Relaxed structures from a DFT study of an O vacancy holding one H in amorphous Ga-Zn oxide (Ga:Zn = 1:1)

They can include metastable forms and reference structures, such as a clean host or a free molecule. Learned potentials proposed many of the starting structures, and made any amorphous part.

A periodic cell (Ga36HO89Zn36, charge +1), relaxed in HSE06:
162
Lattice="12.65 0 0 0 12.65 0 0 0 12.65" pbc="T T T"
O 5.405 3.408 0.109
O 7.181 10.01 0.135
O 10.205 9.185 0.348
Zn 10.672 0.113 0.469
O 5.614 0.47 0.456
Ga 6.537 8.32 0.538
O 11.207 6.527 0.671
Ga 9.216 3.106 0.849
Ga 3.946 12.316 0.767
Ga 3.963 4.274 0.872
Zn 7.077 11.86 0.938
O 10.696 2.019 0.991
Zn 9.544 7.437 1.033
O 4.254 10.506 0.973
O 2.619 2.999 1.11
Ga 6.114 2.1 1.181
Zn 2.509 9.491 1.18
O 1.212 5.888 1.281
Zn 11.668 9.904 1.28
O 0.889 10.639 1.264
O 7.888 2.131 1.692
O 9.396 4.651 1.723
Ga 12.142 5.676 1.984
O 4.027 5.649 2.055
O 11.298 11.854 2.079
O 0.616 1.19 2.263
O 6.162 8.273 2.334
O 3.392 0.324 2.406
Ga 0.458 11.995 2.446
Ga 2.379 1.827 2.498
Ga 11.727 2.258 2.46
Ga 2.414 6.433 2.529
O 2.375 8.264 2.664
O 5.342 2.425 2.845
O 12.319 3.973 2.772
O 6.434 11.938 2.847
Zn 5.505 6.572 2.982
O 9.153 7.232 2.961
Zn 5.224 10.119 3.015
O 11.663 9.256 3.135
Ga 8.579 5.405 3.157
O 6.74 5.093 3.301
O 8.791 10.1 3.44
Zn 5.078 0.535 3.46
Zn 8.455 1.815 3.597
O 11.857 6.506 3.647
Zn 10.413 11.016 3.582
Zn 7.683 8.534 3.807
Zn 0.871 9.303 3.769
Ga 10.659 7.915 3.901
O 10.678 2.211 4.017
Ga 6.054 3.586 4.144
O 0.945 11.295 4.064
O 9.077 0.117 4.157
O 2.243 2.473 4.187
Zn 1.058 3.953 4.24
O 2.034 5.654 4.167
O 3.685 10.322 4.199
Ga 7.665 11.37 4.191
Zn 3.344 8.516 4.612
O 6.426 9.874 4.591
Zn 10.982 4.137 4.708
O 9.267 4.841 4.738
O 4.614 7.006 4.752
O 7.349 2.632 5.021
O 4.585 3.803 5.25
Zn 0.49 6.535 5.201
O 4.426 0.767 5.306
Ga 10.581 0.81 5.292
O 7.549 7.356 5.324
O 1.505 8.296 5.322
O 11.091 11.62 5.339
Zn 3.561 5.466 5.393
Ga 3.514 2.344 5.502
Zn 3.372 11.566 5.571
O 12.566 4.492 5.7
O 10.556 8.482 5.655
Ga 0.299 11.827 5.708
O 7.247 11.939 5.933
O 12.431 1.055 6.006
Ga 5.948 7.052 6.095
Zn 8.343 5.781 6.162
Zn 6.164 10.022 6.447
O 1.909 12.326 6.62
Zn 5.677 0.242 6.699
O 9.574 1.36 6.801
Zn 10.724 10.264 6.776
Zn 7.82 2.692 6.884
O 6.524 5.487 6.942
O 2.561 2.533 7.115
O 0.124 10.487 7.143
O 4.673 11.216 7.073
Ga 1.153 1.28 7.241
O 3.125 5.659 7.243
O 12.492 6.91 7.16
Ga 10.725 7.472 7.193
Zn 0.948 8.616 7.153
Ga 8.413 12.54 7.195
O 5.172 8.207 7.306
O 9.742 6.005 7.43
Zn 0.025 4.95 7.56
O 7.024 1.068 7.849
O 9.426 11.24 7.888
Ga 3 4.106 8.239
Zn 3.48 7.34 8.198
O 7.037 9.91 8.177
O 10.361 8.853 8.385
Zn 10.251 2.183 8.474
O 8.612 3.416 8.609
Ga 1.033 11.313 8.597
Zn 5.929 5.372 8.726
O 2.117 8.614 8.653
O 0.382 0.489 8.797
O 11.421 3.766 8.816
O 1.322 4.299 8.877
Ga 8.703 9.678 8.877
Ga 4.372 11.088 8.864
Zn 9.883 5.007 9.006
Ga 6.027 8.537 9.051
O 4.562 4.063 9.169
O 2.68 11.647 9.305
O 4.983 6.927 9.552
O 5.092 12.603 9.657
Ga 6.765 0.645 9.783
O 7.719 8.094 9.77
O 4.863 9.699 9.928
O 0.359 10.351 10.028
O 10.342 1.16 10.114
Ga 0.111 3.754 10.128
Zn 11.266 9.492 10.115
Ga 7.766 3.499 10.267
O 7.172 5.217 10.337
Zn 3.359 0.492 10.357
Ga 12.108 0.767 10.448
Ga 1.428 8.626 10.419
O 6.351 2.392 10.455
O 9.461 10.383 10.48
Zn 8.907 12.469 10.534
O 9.899 6.123 10.615
O 3.211 2.325 10.746
O 12.303 7.985 10.82
Ga 4.72 3.301 10.878
Ga 8.152 6.703 10.872
O 2.392 7.081 10.931
O 0.331 2.251 11.108
H 9.649 2.393 11.206
Ga 4.164 6.709 11.186
O 12.63 5.07 11.361
Ga 11.488 6.502 11.498
O 9.05 3.082 11.596
Zn 4.248 9.668 11.74
O 3.672 4.997 11.812
O 2.275 9.614 11.825
O 12.095 12.268 11.841
Zn 1.128 11.251 11.897
Zn 1.658 5.721 12.04
O 2.584 0.056 12.226
Zn 1.943 2.021 12.171
O 4.98 7.9 12.308
Ga 8.932 10.229 12.266
O 7.907 7.193 12.636
O 8.898 12.076 12.623

A periodic cell (Ga36HO89Zn36, charge +1), relaxed in r2SCAN:
162
Lattice="12.65 0 0 0 12.65 0 0 0 12.65" pbc="T T T"
O 7.836 7.206 0.052
O 7.211 10.075 0.23
O 5.534 3.472 0.259
Zn 10.687 0.167 0.441
O 5.635 0.523 0.518
Ga 6.475 8.396 0.521
O 10.166 9.234 0.508
O 11.143 6.587 0.681
Ga 3.981 12.267 0.758
Ga 9.316 3.224 0.853
Ga 3.988 4.272 0.888
Zn 7.092 11.924 0.947
O 2.654 2.996 1.045
O 10.716 2.009 1.062
Zn 9.479 7.482 1.06
Zn 2.575 9.43 1.13
O 4.276 10.482 1.19
Ga 6.213 2.108 1.278
O 1.039 5.768 1.331
Zn 11.713 9.869 1.327
O 0.907 10.583 1.263
O 7.969 2.304 1.776
O 9.76 4.623 2.003
Ga 11.874 5.527 2.008
O 3.952 5.707 1.976
O 11.31 11.863 2.063
O 0.644 1.171 2.281
O 6.104 8.251 2.32
O 3.426 0.305 2.416
Ga 2.411 1.815 2.44
Ga 0.491 11.982 2.414
Ga 11.734 2.2 2.539
Ga 2.282 6.372 2.51
O 2.306 8.2 2.611
O 5.292 2.457 2.861
O 12.344 3.904 2.861
Zn 5.496 6.524 2.906
O 6.731 12.283 2.861
O 9.104 7.282 2.988
Zn 5.036 10.021 2.967
O 6.798 5.103 3.217
Ga 8.643 5.431 3.241
O 11.698 9.272 3.207
Zn 5.131 0.513 3.411
Zn 8.543 1.822 3.606
Zn 10.448 11.058 3.584
O 11.772 6.452 3.653
Zn 7.609 8.6 3.748
Zn 0.967 9.3 3.749
O 8.853 10.093 3.705
Ga 10.652 7.922 3.894
O 10.705 2.211 4.124
O 2.292 2.485 4.134
Ga 6.109 3.593 4.082
O 0.948 11.295 4.06
O 9.164 0.136 4.232
O 1.997 5.609 4.172
O 3.504 10.125 4.179
Ga 7.713 11.476 4.247
Zn 1.046 3.893 4.299
O 6.341 10.063 4.413
Zn 10.987 4.122 4.729
O 4.586 6.843 4.689
Zn 3.316 8.325 4.663
O 9.334 4.989 4.877
O 7.477 2.776 4.954
O 4.401 0.663 5.234
Zn 0.408 6.495 5.187
O 7.405 7.361 5.239
O 4.665 3.754 5.273
Zn 3.505 5.33 5.345
O 1.455 8.19 5.336
Ga 10.588 0.797 5.404
Ga 3.576 2.283 5.413
Zn 3.322 11.485 5.442
O 11.094 11.569 5.438
O 10.566 8.369 5.683
Ga 0.337 11.793 5.72
O 12.579 4.531 5.755
O 12.486 1.015 5.994
Ga 5.885 6.841 6.05
O 7.283 11.949 6.075
Zn 8.469 6.084 6.183
Zn 6.235 9.932 6.291
Zn 10.845 10.113 6.614
O 1.968 12.256 6.642
Zn 5.579 0.139 6.685
Zn 7.579 3.356 6.81
O 9.643 1.295 6.928
O 6.644 5.288 6.938
O 4.657 10.983 6.855
O 2.607 2.462 7.038
O 0.197 10.425 7.142
Ga 1.209 1.226 7.235
O 3.22 5.522 7.239
O 5.073 7.986 7.222
Zn 0.991 8.56 7.177
O 12.456 6.916 7.312
Ga 10.725 7.546 7.339
Ga 8.213 0.213 7.363
O 6.841 1.616 7.537
Zn 0.093 4.967 7.619
O 9.533 6.283 7.703
O 7.273 9.349 7.748
Ga 3.051 3.947 8.167
Zn 3.444 7.226 8.172
O 10.322 9.179 8.269
Zn 10.202 2.31 8.503
Ga 4.322 11.07 8.623
Ga 1.099 11.285 8.599
O 8.607 3.535 8.686
Zn 5.968 5.284 8.748
O 2.145 8.516 8.69
O 4.923 0.255 8.818
O 0.492 0.456 8.799
O 11.442 3.87 8.817
O 8.45 11.748 8.786
O 4.749 3.603 8.916
O 1.419 4.232 8.911
Ga 6.035 8.415 8.875
Ga 5.688 1.878 8.953
Ga 8.57 9.753 8.968
Zn 9.881 5.063 9.095
O 2.736 11.511 9.381
O 4.947 6.807 9.507
O 5.012 9.742 9.644
O 10.458 1.1 9.952
O 7.591 8.254 9.958
O 0.398 10.329 10.029
Ga 0.117 3.786 10.144
Zn 11.308 9.498 10.11
Ga 12.189 0.789 10.421
O 7.107 5.274 10.362
Ga 1.461 8.618 10.45
Zn 9.285 12.336 10.444
O 6.449 2.459 10.524
Ga 7.921 3.594 10.465
Zn 3.65 0.161 10.599
O 9.844 6.319 10.593
O 9.551 10.218 10.56
O 3.572 2.088 10.833
O 12.321 7.993 10.835
Ga 8.073 6.77 10.918
O 2.389 7.034 11.033
O 0.447 2.265 11.064
Ga 4.85 3.343 11.119
Ga 4.191 6.733 11.198
O 12.555 5.111 11.348
H 4.639 11.607 11.428
Ga 11.412 6.55 11.517
Zn 4.318 9.907 11.498
O 3.891 4.932 11.711
O 9.124 3.503 11.752
O 2.357 9.633 11.799
O 12.083 12.264 11.803
Zn 1.117 11.238 11.918
Zn 2.062 1.982 12.081
Zn 1.476 5.865 12.155
O 4.967 8.085 12.165
Ga 8.952 10.256 12.32
O 2.48 0.05 12.362
O 8.915 12.141 12.456

A periodic cell (Ga36HO89Zn36, charge +1), relaxed in HSE06:
162
Lattice="12.65 0 0 0 12.65 0 0 0 12.65" pbc="T T T"
O 7.824 7.24 0.044
O 5.48 3.494 0.216
O 7.23 10.092 0.295
Zn 10.705 0.157 0.458
O 5.647 0.508 0.538
Ga 6.466 8.423 0.546
O 10.17 9.203 0.51
O 11.115 6.532 0.658
Ga 3.995 12.201 0.672
Ga 9.31 3.215 0.852
Ga 3.958 4.288 0.879
Zn 7.145 11.975 0.949
O 10.687 1.986 1.091
O 2.616 3.033 1.059
Zn 9.47 7.453 1.071
Zn 2.571 9.431 1.138
Ga 6.17 2.139 1.208
O 1.055 5.87 1.305
Zn 11.71 9.852 1.338
O 4.247 10.467 1.31
O 0.908 10.577 1.259
O 7.917 2.31 1.703
O 9.722 4.599 2.009
Ga 11.916 5.543 1.984
O 3.95 5.716 1.972
O 11.323 11.819 2.054
O 0.644 1.15 2.239
O 3.426 0.31 2.322
O 6.103 8.237 2.343
Ga 2.402 1.804 2.415
Ga 0.496 11.969 2.412
Ga 11.749 2.21 2.529
Ga 2.296 6.394 2.515
O 12.404 3.908 2.735
O 2.328 8.217 2.654
O 5.259 2.493 2.797
Zn 5.488 6.511 2.922
O 6.876 12.491 2.907
O 9.098 7.251 3.006
Zn 4.974 9.965 3.042
Ga 8.636 5.395 3.25
O 11.702 9.241 3.214
Zn 5.109 0.529 3.29
O 6.788 5.096 3.253
Zn 8.249 1.599 3.499
O 11.746 6.424 3.644
O 8.881 10.081 3.648
Zn 10.503 11.034 3.611
Zn 7.608 8.608 3.739
Zn 0.963 9.294 3.772
Ga 10.644 7.903 3.896
O 2.254 2.464 4.113
Ga 6.065 3.583 4.059
O 0.937 11.287 4.061
O 9.26 0.153 4.179
O 10.9 2.225 4.178
Zn 1.012 3.896 4.239
O 1.996 5.6 4.157
Ga 7.797 11.473 4.206
O 3.545 10.078 4.358
O 6.372 10.151 4.385
O 4.575 6.819 4.71
Zn 3.271 8.274 4.734
Zn 10.948 4.101 4.771
O 7.367 2.664 4.934
O 9.273 4.931 4.904
O 4.399 0.677 5.138
O 4.626 3.735 5.247
Zn 0.39 6.47 5.17
O 7.379 7.409 5.259
Ga 10.615 0.822 5.386
Ga 3.539 2.271 5.379
Zn 3.484 5.315 5.362
O 1.409 8.157 5.352
O 11.103 11.573 5.456
Zn 3.397 11.49 5.552
O 12.573 4.538 5.731
O 10.562 8.36 5.683
Ga 0.352 11.787 5.732
O 7.443 11.944 6.034
O 12.505 0.977 6.066
Ga 5.87 6.854 6.061
Zn 8.438 6.101 6.167
Zn 6.298 10.003 6.279
Zn 5.775 0.252 6.386
Zn 10.873 10.104 6.62
O 1.984 12.232 6.663
Zn 7.559 3.319 6.769
O 9.647 1.318 6.91
O 6.624 5.284 6.919
O 4.845 11.213 6.916
O 2.638 2.417 7.038
O 0.214 10.419 7.147
O 5.059 8.004 7.224
Zn 0.952 8.529 7.195
Ga 1.234 1.199 7.269
O 3.221 5.499 7.263
O 12.415 6.899 7.34
Ga 10.7 7.544 7.344
Ga 8.285 0.186 7.389
O 6.812 1.54 7.537
Zn 0.07 4.95 7.605
O 9.496 6.296 7.692
O 7.282 9.359 7.744
Ga 3.048 3.913 8.167
Zn 3.446 7.218 8.191
O 10.322 9.177 8.273
Zn 10.188 2.323 8.51
Ga 1.153 11.261 8.595
O 8.567 3.516 8.683
Zn 5.97 5.283 8.743
O 2.123 8.493 8.685
Ga 4.472 11.204 8.682
O 0.555 0.437 8.841
O 11.41 3.889 8.816
O 8.464 11.728 8.801
O 4.753 3.579 8.906
O 1.39 4.154 8.865
Ga 6.033 8.438 8.86
Ga 5.725 1.853 8.989
Ga 8.576 9.736 8.978
Zn 9.838 5.071 9.077
O 5.017 0.248 9.267
O 2.798 11.513 9.332
O 4.965 6.822 9.509
O 5.041 9.773 9.636
O 10.465 1.058 9.904
O 7.593 8.262 9.939
O 0.42 10.326 10.019
Ga 0.095 3.781 10.128
Zn 11.318 9.506 10.113
O 7.128 5.3 10.345
Ga 12.184 0.773 10.412
Ga 1.455 8.617 10.446
O 6.429 2.518 10.545
Ga 7.911 3.617 10.482
Zn 9.297 12.315 10.465
Zn 3.5 0.274 10.569
O 9.839 6.322 10.588
O 9.549 10.202 10.577
O 3.44 2.215 10.828
Ga 8.075 6.795 10.917
O 12.318 8 10.85
O 2.407 7.055 11.011
O 0.374 2.274 11.077
Ga 4.792 3.381 11.081
Ga 4.201 6.762 11.197
O 12.58 5.133 11.303
Ga 11.411 6.545 11.501
Zn 4.291 9.89 11.458
H 4.584 11.549 11.623
O 9.129 3.49 11.746
O 3.869 4.979 11.714
O 2.345 9.621 11.804
O 12.066 12.248 11.787
Zn 1.111 11.234 11.922
Zn 1.988 2.022 12.116
Zn 1.498 5.867 12.12
O 4.976 8.105 12.169
O 2.465 0.072 12.313
Ga 8.958 10.236 12.342
O 8.932 12.123 12.466
